Relaxed structures from a DFT study of K on Al's site in AlN (P63mc)

They can include metastable forms and reference structures, such as a clean host or a free molecule. Learned potentials proposed many of the starting structures, and made any amorphous part.

A periodic cell (Al149KN150), relaxed in HSE06:
300
Lattice="15.5237 0 0 -7.7618 13.4439 0 0 0 14.9044" pbc="T T T"
Al 0.001 1.791 -0.001
Al 3.104 1.793 0
Al 6.208 1.791 -0.001
Al 9.314 1.786 0.001
Al 12.419 1.786 0.001
Al -1.544 4.471 0
Al 1.554 4.479 0
Al 4.655 4.479 0
Al 7.752 4.471 0
Al 0.011 7.174 0.001
Al 3.104 7.171 -0.001
Al 6.198 7.174 0.001
Al -4.658 9.874 0.002
Al -1.543 9.867 0.002
Al 1.555 9.862 0
Al 4.654 9.862 0
Al 7.751 9.867 0.002
Al 3.104 12.55 0
Al -6.211 12.552 0
Al -3.105 12.552 0
Al 0.002 12.55 0
Al 6.207 12.55 0
N 0.001 1.792 1.896
N 3.104 1.793 1.898
N 6.208 1.792 1.896
N 9.315 1.785 1.892
N 12.417 1.785 1.892
N -1.542 4.473 1.887
N 1.554 4.481 1.897
N 4.654 4.481 1.897
N 7.75 4.473 1.887
N 10.866 4.487 1.888
N -3.106 7.17 1.901
N 0.014 7.178 1.892
N 3.104 7.173 1.895
N 6.195 7.178 1.892
N 9.315 7.17 1.901
N -4.658 9.876 1.889
N -1.539 9.869 1.893
N 1.556 9.864 1.897
N 4.653 9.864 1.897
N 7.747 9.869 1.893
N 3.104 12.55 1.898
N -6.211 12.551 1.897
N -3.105 12.551 1.897
N 0.003 12.551 1.895
N 6.206 12.551 1.895
Al -1.535 6.265 2.443
Al 7.743 6.265 2.443
Al -3.101 8.981 2.443
Al 9.31 8.981 2.443
Al 1.551 0.899 2.483
Al 4.657 0.899 2.483
Al 7.763 0.899 2.483
Al 10.866 0.899 2.488
Al 13.969 0.899 2.483
Al 0.003 3.582 2.484
Al 3.104 3.585 2.484
Al 6.205 3.582 2.484
Al 9.309 3.582 2.462
Al 12.423 3.582 2.462
Al 1.557 6.273 2.48
Al 4.651 6.273 2.48
Al 10.866 6.267 2.483
Al 0.006 8.967 2.48
Al 3.104 8.965 2.482
Al 6.202 8.967 2.48
Al -4.658 11.662 2.483
Al -1.548 11.661 2.479
Al 1.554 11.656 2.483
Al 4.655 11.656 2.483
Al 7.757 11.661 2.479
N 9.293 3.579 4.344
N 12.439 3.579 4.344
N -1.52 6.262 4.332
N 7.728 6.262 4.332
N -3.099 8.999 4.334
N 9.308 8.999 4.334
N 1.553 0.898 4.381
N 4.655 0.898 4.381
N 7.759 0.898 4.377
N 10.866 0.902 4.385
N 13.974 0.898 4.377
N 0.006 3.582 4.383
N 3.104 3.583 4.382
N 6.202 3.582 4.383
N 1.561 6.27 4.376
N 4.648 6.27 4.376
N 10.866 6.288 4.432
N 0.003 8.965 4.38
N 3.104 8.964 4.381
N 6.206 8.965 4.38
N -4.658 11.659 4.384
N -1.55 11.664 4.375
N 1.553 11.655 4.381
N 4.656 11.655 4.381
N 7.758 11.664 4.375
Al -3.05 7.199 4.831
Al 9.258 7.199 4.831
Al -4.658 9.863 4.939
Al -1.543 9.877 4.949
Al 7.751 9.877 4.949
Al -0.002 1.791 4.966
Al 3.104 1.793 4.966
Al 6.21 1.791 4.966
Al 9.311 1.798 4.974
Al 12.421 1.798 4.974
Al 10.866 4.423 4.971
Al -1.554 4.477 4.952
Al 1.554 4.479 4.966
Al 4.655 4.479 4.966
Al 7.762 4.477 4.952
Al 0.014 7.168 4.952
Al 3.104 7.171 4.963
Al 6.194 7.168 4.952
Al 1.556 9.864 4.967
Al 4.653 9.864 4.967
Al -6.213 12.553 4.964
Al -3.102 12.553 4.964
Al 0.004 12.556 4.965
Al 3.104 12.555 4.97
Al 6.205 12.556 4.965
N -2.687 7.406 6.697
N 8.896 7.406 6.697
N 10.866 4.182 6.769
N 9.281 1.741 6.867
N 12.451 1.741 6.867
N 0.007 1.786 6.866
N 3.104 1.79 6.865
N 6.202 1.786 6.866
N -1.553 4.48 6.861
N 1.554 4.478 6.867
N 4.654 4.478 6.867
N 7.761 4.48 6.861
N 0.054 7.177 6.855
N 3.104 7.174 6.862
N 6.155 7.177 6.855
N -4.658 9.841 6.859
N -1.514 9.907 6.852
N 1.559 9.865 6.864
N 4.649 9.865 6.864
N 7.722 9.907 6.852
N -6.209 12.546 6.866
N -3.106 12.546 6.866
N 0.002 12.547 6.863
N 3.104 12.544 6.866
N 6.207 12.547 6.863
Al 10.866 0.898 7.444
Al 9.325 3.537 7.449
Al 12.407 3.537 7.449
K 10.866 6.456 7.42
Al 0.017 8.97 7.45
Al 6.192 8.97 7.45
Al 1.556 0.897 7.453
Al 4.653 0.897 7.453
Al 7.75 0.883 7.458
Al 13.982 0.883 7.458
Al 0 3.574 7.451
Al 3.104 3.578 7.453
Al 6.208 3.575 7.451
Al -1.436 6.239 7.48
Al 7.644 6.24 7.48
Al 1.579 6.267 7.455
Al 4.63 6.267 7.455
Al 3.104 8.966 7.451
Al -3.051 9.08 7.48
Al 9.26 9.08 7.48
Al -4.658 11.661 7.451
Al -1.539 11.681 7.456
Al 1.555 11.656 7.451
Al 4.654 11.656 7.451
Al 7.747 11.681 7.456
N 1.554 0.893 9.35
N 4.654 0.893 9.35
N 10.866 0.895 9.349
N 3.104 3.582 9.35
N -0.001 8.961 9.349
N 3.104 8.961 9.349
N 6.209 8.961 9.349
N -4.658 11.639 9.349
N 1.55 11.65 9.35
N 4.658 11.65 9.35
N 7.754 0.89 9.356
N 13.978 0.89 9.356
N -0.002 3.585 9.351
N 6.211 3.585 9.351
N 9.312 3.578 9.359
N 12.42 3.578 9.36
N -1.554 6.275 9.357
N 1.554 6.271 9.351
N 4.654 6.271 9.351
N 7.762 6.275 9.357
N -3.102 8.955 9.355
N 9.311 8.955 9.355
N -1.554 11.65 9.352
N 7.763 11.65 9.352
N 10.866 6.277 9.824
Al 0 1.791 9.938
Al 3.104 1.791 9.938
Al 6.208 1.791 9.938
Al 9.312 1.788 9.938
Al 12.42 1.788 9.938
Al -1.563 4.474 9.948
Al 1.551 4.478 9.937
Al 4.657 4.478 9.937
Al 7.771 4.474 9.948
Al 0.006 7.17 9.949
Al 3.104 7.171 9.941
Al 6.202 7.17 9.949
Al 1.554 9.86 9.936
Al 4.654 9.86 9.936
Al -6.209 12.546 9.938
Al -3.106 12.546 9.938
Al 0.001 12.547 9.942
Al 3.104 12.549 9.934
Al 6.207 12.547 9.942
Al 10.866 4.46 10.005
Al -3.087 7.173 10.042
Al 9.295 7.173 10.042
Al -4.658 9.849 9.957
Al -1.545 9.861 9.951
Al 7.754 9.861 9.951
N 0.003 1.79 11.834
N 3.104 1.791 11.834
N 6.206 1.79 11.834
N 9.307 1.779 11.837
N 12.425 1.779 11.837
N -1.551 4.482 11.847
N 1.554 4.48 11.833
N 4.654 4.48 11.833
N 7.76 4.482 11.847
N 0.012 7.17 11.841
N 3.104 7.171 11.834
N 6.196 7.17 11.841
N -1.548 9.868 11.842
N 1.553 9.859 11.833
N 4.655 9.859 11.833
N 7.756 9.868 11.842
N -6.209 12.547 11.834
N -3.106 12.547 11.834
N 0 12.545 11.836
N 3.104 12.544 11.832
N 6.209 12.545 11.836
N 10.866 4.411 11.906
N -3.042 7.205 11.921
N 9.25 7.205 11.921
N -4.658 9.855 11.851
Al 10.866 6.268 12.3
Al 1.553 0.897 12.421
Al 4.655 0.897 12.421
Al 7.758 0.892 12.421
Al 10.866 0.894 12.418
Al 13.974 0.892 12.421
Al 0.003 3.582 12.421
Al 3.104 3.583 12.421
Al 6.206 3.582 12.421
Al 9.306 3.565 12.445
Al 12.426 3.565 12.445
Al 1.559 6.271 12.423
Al 4.65 6.271 12.423
Al 0.004 8.964 12.424
Al 3.104 8.963 12.42
Al 6.205 8.964 12.424
Al -4.658 11.655 12.423
Al -1.551 11.658 12.424
Al 1.553 11.652 12.42
Al 4.655 11.652 12.42
Al 7.759 11.658 12.424
Al -1.53 6.271 12.457
Al 7.738 6.271 12.457
Al -3.093 8.979 12.46
Al 9.302 8.979 12.46
N 1.553 0.897 14.318
N 4.655 0.897 14.318
N 7.758 0.895 14.317
N 10.866 0.894 14.315
N 13.974 0.895 14.317
N 0.008 3.58 14.315
N 3.104 3.583 14.317
N 6.201 3.581 14.315
N 9.303 3.576 14.336
N 12.43 3.576 14.336
N -1.538 6.269 14.346
N 1.557 6.272 14.318
N 4.652 6.272 14.318
N 7.747 6.269 14.346
N 10.866 6.275 14.28
N -3.102 8.978 14.348
N 0.004 8.965 14.318
N 3.104 8.963 14.317
N 6.205 8.965 14.318
N 9.31 8.978 14.348
N -4.658 11.661 14.316
N -1.552 11.657 14.319
N 1.553 11.652 14.317
N 4.656 11.652 14.317
N 7.76 11.657 14.319
Al 10.866 4.491 14.877
Al -3.116 7.162 14.883
Al 9.324 7.163 14.883

A periodic cell (Al149KN150, charge -1, net moment 1 μB), relaxed in HSE06:
300
Lattice="15.5237 0 0 -7.7618 13.4439 0 0 0 14.9044" pbc="T T T"
Al 0 1.792 0
Al 3.104 1.792 0.002
Al 6.207 1.79 0.001
Al 9.313 1.784 0.003
Al 12.418 1.786 0.002
Al -1.544 4.475 0
Al 1.552 4.48 0
Al 4.654 4.479 0.001
Al 7.752 4.471 0.002
Al 0.005 7.173 0.002
Al 3.1 7.17 0.001
Al 6.197 7.174 0.003
Al -4.654 9.871 0.002
Al -1.547 9.863 0.003
Al 1.55 9.859 0.002
Al 4.652 9.861 0.002
Al 7.751 9.866 0.003
Al -3.105 12.549 0.001
Al -0.001 12.547 0.002
Al 3.102 12.548 0.002
Al 6.206 12.55 0.001
Al -6.21 12.55 0.001
N 0 1.791 1.897
N 3.103 1.792 1.899
N 6.206 1.791 1.897
N 9.313 1.782 1.892
N 12.416 1.782 1.891
N -1.542 4.475 1.883
N 1.552 4.481 1.897
N 4.653 4.48 1.897
N 7.748 4.472 1.886
N 10.865 4.486 1.878
N -3.11 7.168 1.878
N 0.007 7.176 1.891
N 3.099 7.172 1.896
N 6.191 7.178 1.892
N 9.314 7.169 1.891
N -4.657 9.875 1.886
N -1.545 9.864 1.892
N 1.55 9.86 1.899
N 4.649 9.862 1.898
N 7.745 9.869 1.892
N -3.106 12.55 1.897
N -0.001 12.547 1.897
N 3.101 12.547 1.899
N 6.204 12.55 1.896
N -6.211 12.55 1.897
Al 7.746 6.267 2.44
Al 9.311 8.979 2.44
Al 1.55 0.898 2.486
Al 4.656 0.896 2.486
Al 7.761 0.895 2.486
Al 10.865 0.898 2.49
Al 13.968 0.9 2.486
Al -0.002 3.585 2.488
Al 3.101 3.585 2.486
Al 6.205 3.582 2.487
Al 9.311 3.583 2.459
Al 12.423 3.584 2.458
Al -1.55 6.27 2.458
Al 1.547 6.274 2.486
Al 4.647 6.273 2.482
Al 10.872 6.27 2.49
Al -3.105 8.965 2.459
Al -0.003 8.962 2.49
Al 3.099 8.963 2.486
Al 6.201 8.967 2.482
Al -4.657 11.656 2.487
Al -1.553 11.651 2.486
Al 1.549 11.652 2.487
Al 4.653 11.655 2.486
Al 7.757 11.659 2.482
N 9.288 3.574 4.337
N 12.441 3.575 4.335
N -1.533 6.258 4.335
N 7.723 6.262 4.328
N -3.109 8.989 4.337
N 9.304 9.001 4.328
N 1.552 0.897 4.383
N 4.655 0.897 4.382
N 7.756 0.893 4.378
N 10.865 0.899 4.386
N 13.973 0.896 4.378
N 0.005 3.581 4.383
N 3.103 3.583 4.383
N 6.201 3.582 4.384
N 1.552 6.271 4.378
N 4.642 6.27 4.376
N 10.856 6.279 4.416
N -0.004 8.961 4.386
N 3.1 8.963 4.383
N 6.202 8.966 4.381
N -4.66 11.659 4.384
N -1.554 11.656 4.378
N 1.55 11.652 4.384
N 4.654 11.654 4.383
N 7.757 11.665 4.376
Al 9.266 7.197 4.827
Al 7.765 4.479 4.947
Al -4.654 9.856 4.947
Al -0.003 1.794 4.97
Al 3.103 1.792 4.968
Al 6.209 1.79 4.968
Al 9.31 1.797 4.974
Al 12.42 1.802 4.977
Al 10.868 4.428 4.962
Al -1.559 4.484 4.959
Al 1.549 4.482 4.97
Al 4.653 4.48 4.968
Al -3.058 7.194 4.962
Al -0.009 7.163 4.977
Al 3.094 7.169 4.968
Al 6.191 7.168 4.95
Al -1.56 9.859 4.974
Al 1.545 9.859 4.973
Al 4.649 9.863 4.97
Al 7.753 9.874 4.95
Al -3.103 12.548 4.968
Al -0.003 12.549 4.971
Al -6.211 12.551 4.968
Al 3.1 12.553 4.973
Al 6.204 12.556 4.968
N 10.868 4.129 6.745
N -2.8 7.344 6.745
N 8.868 7.427 6.678
N 9.274 1.728 6.867
N 12.457 1.732 6.87
N 0.01 1.788 6.869
N 3.106 1.791 6.866
N 6.202 1.789 6.868
N -1.547 4.478 6.863
N 1.561 4.474 6.869
N 4.657 4.477 6.869
N 7.766 4.484 6.86
N 0.07 7.166 6.87
N 3.105 7.172 6.865
N 6.143 7.179 6.853
N -4.658 9.853 6.86
N -1.518 9.924 6.867
N 1.556 9.863 6.868
N 4.646 9.865 6.867
N 7.72 9.911 6.853
N -6.207 12.549 6.869
N -0.001 12.547 6.867
N 3.102 12.542 6.868
N 6.208 12.545 6.865
N -3.106 12.554 6.868
Al 10.868 0.899 7.443
Al 9.326 3.521 7.44
Al 12.418 3.54 7.439
Al -1.515 6.296 7.439
Al -3.044 8.983 7.44
Al -0.002 8.959 7.443
Al 6.191 8.972 7.448
Al 1.557 0.898 7.454
Al 4.653 0.898 7.454
Al 7.746 0.877 7.46
Al 13.987 0.883 7.459
Al -0.004 3.586 7.45
Al 3.105 3.579 7.454
Al 6.211 3.577 7.45
Al 1.571 6.266 7.459
Al 4.625 6.267 7.456
Al 7.635 6.25 7.469
K 10.713 6.362 7.504
Al 3.098 8.963 7.451
Al 9.27 9.083 7.469
Al -4.65 11.652 7.45
Al -1.545 11.673 7.46
Al 1.549 11.652 7.451
Al 4.653 11.656 7.451
Al 7.751 11.681 7.456
N 6.21 8.961 9.35
N 1.556 0.894 9.352
N 4.655 0.896 9.353
N 7.754 0.892 9.359
N 10.867 0.895 9.35
N 13.981 0.889 9.357
N 0.002 3.583 9.353
N 3.108 3.581 9.352
N 6.215 3.587 9.351
N 9.317 3.58 9.355
N 12.421 3.579 9.357
N -1.547 6.274 9.357
N 1.563 6.268 9.357
N 4.658 6.271 9.353
N 7.767 6.279 9.351
N -3.1 8.961 9.355
N 0.001 8.962 9.35
N 3.105 8.96 9.351
N 9.312 8.954 9.351
N -4.657 11.644 9.351
N -1.553 11.659 9.359
N 1.551 11.651 9.352
N 4.659 11.65 9.351
N 7.764 11.651 9.353
Al 0.002 1.793 9.937
Al 3.105 1.791 9.939
Al 6.209 1.792 9.939
Al 9.313 1.789 9.937
Al 12.423 1.79 9.935
Al -1.559 4.484 9.935
Al 1.552 4.478 9.937
Al 4.659 4.478 9.938
Al 7.777 4.477 9.944
N 10.865 6.274 9.922
Al 0.003 7.166 9.935
Al 3.105 7.17 9.942
Al 6.205 7.171 9.947
Al -4.647 9.847 9.944
Al -1.551 9.86 9.937
Al 1.55 9.858 9.933
Al 4.654 9.86 9.936
Al 7.758 9.861 9.947
Al -6.206 12.546 9.938
Al -3.105 12.547 9.939
Al 0 12.547 9.943
Al 3.104 12.549 9.933
Al 6.209 12.546 9.942
Al 10.873 4.447 10.022
Al -3.072 7.181 10.022
Al 9.289 7.184 10.057
N 0.004 1.789 11.835
N 3.105 1.791 11.836
N 6.206 1.791 11.836
N 9.305 1.777 11.837
N 12.428 1.775 11.836
N -1.55 4.479 11.843
N 1.556 4.478 11.835
N 4.655 4.48 11.835
N 7.761 4.483 11.845
N 0.019 7.17 11.836
N 3.107 7.171 11.837
N 6.195 7.169 11.84
N -4.66 9.857 11.845
N -1.544 9.873 11.837
N 1.555 9.86 11.832
N 4.655 9.859 11.833
N 7.754 9.871 11.84
N -6.21 12.549 11.835
N -3.106 12.55 11.836
N 0.001 12.546 11.838
N 3.104 12.544 11.832
N 6.209 12.544 11.837
N 10.867 4.39 11.915
N -3.026 7.214 11.915
N 9.235 7.215 11.929
Al 10.872 6.27 12.236
Al 1.553 0.896 12.422
Al 4.656 0.896 12.423
Al 7.758 0.891 12.422
Al 10.867 0.894 12.417
Al 13.975 0.891 12.42
Al 0.002 3.583 12.418
Al 3.104 3.583 12.422
Al 6.207 3.583 12.42
Al 9.305 3.562 12.449
Al 12.433 3.561 12.447
Al -1.526 6.272 12.447
Al 1.558 6.272 12.42
Al 4.649 6.271 12.424
Al -3.09 8.981 12.449
Al 0.001 8.962 12.417
Al 3.103 8.963 12.42
Al 6.206 8.964 12.423
Al -4.657 11.653 12.421
Al -1.55 11.656 12.422
Al 1.553 11.65 12.42
Al 4.655 11.651 12.42
Al 7.759 11.658 12.424
Al 7.736 6.271 12.461
Al 9.302 8.985 12.461
N 1.553 0.896 14.319
N 4.655 0.897 14.319
N 7.757 0.893 14.319
N 10.865 0.892 14.314
N 13.974 0.893 14.317
N 0.008 3.579 14.314
N 3.104 3.583 14.319
N 6.2 3.58 14.315
N 9.299 3.573 14.338
N 12.432 3.573 14.336
N -1.536 6.267 14.336
N 1.556 6.272 14.317
N 4.65 6.272 14.319
N 7.743 6.267 14.348
N 10.865 6.274 14.254
N -3.103 8.98 14.338
N 0.002 8.964 14.314
N 3.103 8.963 14.318
N 6.203 8.965 14.317
N 9.309 8.981 14.348
N -4.658 11.661 14.315
N -1.553 11.656 14.319
N 1.552 11.651 14.319
N 4.655 11.652 14.318
N 7.759 11.657 14.319
Al 10.867 4.498 14.866
Al -3.119 7.16 14.866
Al 9.331 7.16 14.872

A periodic cell (Al149KN150, charge -2), relaxed in HSE06:
300
Lattice="15.5237 0 0 -7.7618 13.4439 0 0 0 14.9044" pbc="T T T"
Al 0 1.792 0.003
Al 3.104 1.792 0.005
Al 6.208 1.792 0.003
Al 9.313 1.784 0.004
Al 12.419 1.784 0.004
Al -1.542 4.475 0.002
Al 1.553 4.481 0.003
Al 4.656 4.481 0.003
Al 7.751 4.475 0.001
Al 0.007 7.173 0.004
Al 3.104 7.17 0.004
Al 6.202 7.173 0.004
Al -4.658 9.871 0.002
Al -1.546 9.863 0.004
Al 1.552 9.859 0.005
Al 4.657 9.859 0.005
Al 7.755 9.863 0.004
Al -6.21 12.548 0.003
Al -3.105 12.548 0.003
Al -0.001 12.547 0.004
Al 3.104 12.547 0.005
Al 6.209 12.547 0.004
N 0.001 1.791 1.898
N 3.104 1.792 1.902
N 6.207 1.791 1.898
N 9.314 1.778 1.891
N 12.418 1.778 1.891
N -1.539 4.473 1.881
N 1.554 4.48 1.898
N 4.654 4.48 1.898
N 7.747 4.473 1.881
N 10.866 4.484 1.869
N -3.108 7.168 1.87
N 0.011 7.177 1.891
N 3.104 7.171 1.899
N 6.197 7.177 1.891
N 9.316 7.168 1.869
N -4.658 9.874 1.881
N -1.541 9.865 1.891
N 1.553 9.86 1.902
N 4.655 9.86 1.902
N 7.749 9.865 1.891
N -6.211 12.549 1.899
N -3.105 12.549 1.899
N 0 12.547 1.899
N 3.104 12.545 1.902
N 6.208 12.547 1.899
Al 1.551 0.895 2.49
Al 4.658 0.895 2.489
Al 7.762 0.896 2.49
Al 10.866 0.897 2.493
Al 13.97 0.896 2.49
Al -0.001 3.585 2.491
Al 3.104 3.586 2.49
Al 6.209 3.585 2.491
Al 9.31 3.585 2.454
Al 12.422 3.585 2.454
Al -1.551 6.271 2.455
Al 1.551 6.275 2.49
Al 4.657 6.274 2.49
Al 7.759 6.271 2.455
Al 10.866 6.273 2.494
Al -3.107 8.965 2.455
Al -0.002 8.962 2.493
Al 3.104 8.962 2.491
Al 6.21 8.962 2.493
Al 9.315 8.965 2.455
Al -4.658 11.651 2.491
Al -1.552 11.65 2.49
Al 1.551 11.651 2.491
Al 4.657 11.651 2.491
Al 7.761 11.65 2.49
N 9.285 3.569 4.328
N 12.447 3.57 4.328
N -1.526 6.256 4.328
N 7.734 6.256 4.328
N -3.107 8.995 4.328
N 9.315 8.995 4.328
N 1.553 0.897 4.385
N 4.655 0.897 4.385
N 7.757 0.892 4.38
N 10.866 0.896 4.388
N 13.975 0.892 4.38
N 0.008 3.58 4.385
N 3.104 3.584 4.385
N 6.2 3.58 4.385
N 1.557 6.272 4.38
N 4.651 6.272 4.38
N 10.866 6.273 4.4
N -0.001 8.962 4.388
N 3.104 8.962 4.387
N 6.209 8.962 4.388
N -4.658 11.661 4.385
N -1.552 11.657 4.38
N 1.552 11.651 4.387
N 4.656 11.651 4.387
N 7.76 11.657 4.38
Al 10.866 4.433 4.948
Al -3.064 7.194 4.949
Al 9.272 7.194 4.949
Al -0.002 1.792 4.972
Al 3.104 1.792 4.97
Al 6.21 1.792 4.972
Al 9.312 1.802 4.978
Al 12.42 1.802 4.978
Al -1.561 4.485 4.954
Al 1.551 4.482 4.972
Al 4.657 4.483 4.972
Al 7.769 4.485 4.954
Al -0.008 7.163 4.978
Al 3.104 7.167 4.974
Al 6.216 7.163 4.978
Al -4.658 9.85 4.955
Al -1.562 9.855 4.978
Al 1.549 9.857 4.977
Al 4.659 9.857 4.977
Al 7.771 9.855 4.978
Al -6.211 12.546 4.972
Al -3.104 12.546 4.972
Al -0.003 12.549 4.974
Al 6.211 12.549 4.974
Al 3.104 12.55 4.977
N 10.866 4.074 6.714
N -2.755 7.372 6.715
N 8.962 7.373 6.714
N 9.269 1.72 6.871
N 12.463 1.72 6.871
N 0.01 1.79 6.872
N 3.104 1.792 6.868
N 6.198 1.79 6.872
N -1.551 4.48 6.862
N 1.559 4.473 6.872
N 4.649 4.473 6.872
N 7.76 4.48 6.862
N 0.083 7.167 6.871
N 3.104 7.169 6.87
N 6.124 7.167 6.871
N -4.658 9.86 6.862
N -1.513 9.933 6.871
N 1.558 9.862 6.872
N 4.65 9.862 6.872
N 7.721 9.933 6.871
N -0.001 12.547 6.87
N 3.104 12.539 6.872
N 6.209 12.548 6.87
N -6.207 12.557 6.872
N -3.109 12.557 6.872
Al 10.866 0.899 7.442
Al 9.316 3.525 7.429
Al 12.416 3.525 7.429
Al -1.503 6.306 7.429
Al 7.711 6.306 7.429
Al -3.053 8.989 7.429
Al -0.003 8.961 7.442
Al 6.211 8.961 7.442
Al 9.261 8.99 7.429
Al 1.557 0.899 7.456
Al 4.651 0.899 7.456
Al 7.741 0.877 7.461
Al 13.991 0.878 7.461
Al -0.007 3.588 7.45
Al 3.104 3.578 7.456
Al 6.215 3.588 7.45
Al 1.577 6.265 7.461
Al 4.631 6.265 7.461
Al 3.104 8.96 7.452
Al -4.658 11.644 7.45
Al -1.547 11.677 7.461
Al 1.55 11.652 7.452
Al 4.658 11.652 7.452
Al 7.755 11.677 7.461
K 10.865 6.272 7.585
N 1.555 0.898 9.356
N 4.653 0.898 9.356
N 7.752 0.892 9.361
N 10.866 0.896 9.352
N 13.98 0.892 9.361
N -0.002 3.586 9.355
N 3.104 3.581 9.356
N 6.21 3.586 9.355
N 9.318 3.583 9.352
N 12.414 3.583 9.352
N -1.553 6.278 9.353
N 1.56 6.267 9.361
N 4.648 6.268 9.361
N 7.761 6.278 9.353
N -3.102 8.96 9.353
N 0 8.962 9.352
N 3.104 8.96 9.354
N 6.208 8.962 9.352
N 9.31 8.96 9.353
N -4.658 11.65 9.355
N -1.554 11.661 9.361
N 1.55 11.652 9.354
N 4.658 11.652 9.354
N 7.762 11.661 9.361
Al 0.001 1.795 9.939
Al 3.104 1.792 9.941
Al 6.207 1.795 9.939
Al 9.31 1.792 9.934
Al 12.422 1.792 9.934
Al -1.565 4.488 9.932
Al 1.55 4.479 9.939
Al 4.658 4.479 9.939
Al 7.773 4.488 9.932
Al 0.001 7.167 9.934
Al 3.104 7.17 9.944
Al 6.207 7.167 9.934
Al -4.658 9.845 9.932
Al -1.555 9.861 9.934
Al 1.55 9.858 9.934
Al 4.658 9.858 9.934
Al 7.763 9.861 9.934
Al -6.207 12.547 9.939
Al -3.108 12.547 9.939
Al -0.001 12.547 9.944
Al 3.104 12.549 9.934
Al 6.209 12.547 9.944
Al 10.866 4.438 10.042
N 10.866 6.274 10.009
Al -3.068 7.191 10.041
Al 9.277 7.191 10.042
N 0.003 1.79 11.838
N 3.104 1.792 11.839
N 6.205 1.79 11.838
N 9.303 1.774 11.836
N 12.429 1.774 11.836
N -1.551 4.48 11.842
N 1.555 4.479 11.838
N 4.653 4.479 11.838
N 7.76 4.48 11.842
N 0.021 7.17 11.836
N 3.104 7.172 11.84
N 6.188 7.17 11.836
N -4.658 9.86 11.842
N -1.542 9.877 11.836
N 1.555 9.86 11.834
N 4.653 9.86 11.834
N 7.75 9.877 11.836
N 0.002 12.546 11.84
N 3.104 12.544 11.834
N 6.207 12.546 11.84
N -6.21 12.552 11.838
N -3.106 12.552 11.838
N 10.866 4.374 11.927
N -3.013 7.223 11.927
N 9.221 7.223 11.927
Al 10.866 6.274 12.192
Al 1.553 0.897 12.425
Al 4.655 0.897 12.425
Al 7.757 0.891 12.422
Al 10.866 0.895 12.416
Al 13.975 0.891 12.422
Al 0.001 3.584 12.419
Al 3.104 3.583 12.425
Al 6.208 3.584 12.419
Al 1.559 6.273 12.422
Al 4.65 6.273 12.422
Al 0.001 8.963 12.417
Al 3.104 8.964 12.422
Al 6.208 8.963 12.417
Al -4.658 11.653 12.419
Al -1.55 11.657 12.422
Al 1.553 11.65 12.422
Al 4.655 11.65 12.422
Al 7.759 11.657 12.422
Al 9.298 3.559 12.451
Al 12.434 3.559 12.451
Al -1.523 6.273 12.451
Al 7.731 6.273 12.452
Al -3.091 8.988 12.452
Al 9.299 8.988 12.452
N 10.866 6.274 14.239
N 1.553 0.897 14.321
N 4.655 0.897 14.321
N 7.757 0.892 14.319
N 10.866 0.891 14.314
N 13.975 0.892 14.319
N 0.01 3.579 14.314
N 3.104 3.583 14.321
N 6.199 3.579 14.314
N 9.296 3.571 14.338
N 12.436 3.571 14.338
N -1.532 6.266 14.338
N 1.557 6.272 14.319
N 4.651 6.272 14.319
N 7.74 6.266 14.338
N -3.102 8.985 14.338
N 0.004 8.965 14.314
N 3.104 8.963 14.321
N 6.204 8.965 14.314
N 9.31 8.985 14.338
N -4.658 11.663 14.314
N -1.552 11.657 14.319
N 1.553 11.651 14.321
N 4.655 11.651 14.321
N 7.76 11.657 14.319
Al 10.866 4.502 14.859
Al -3.124 7.159 14.859
Al 9.332 7.159 14.859
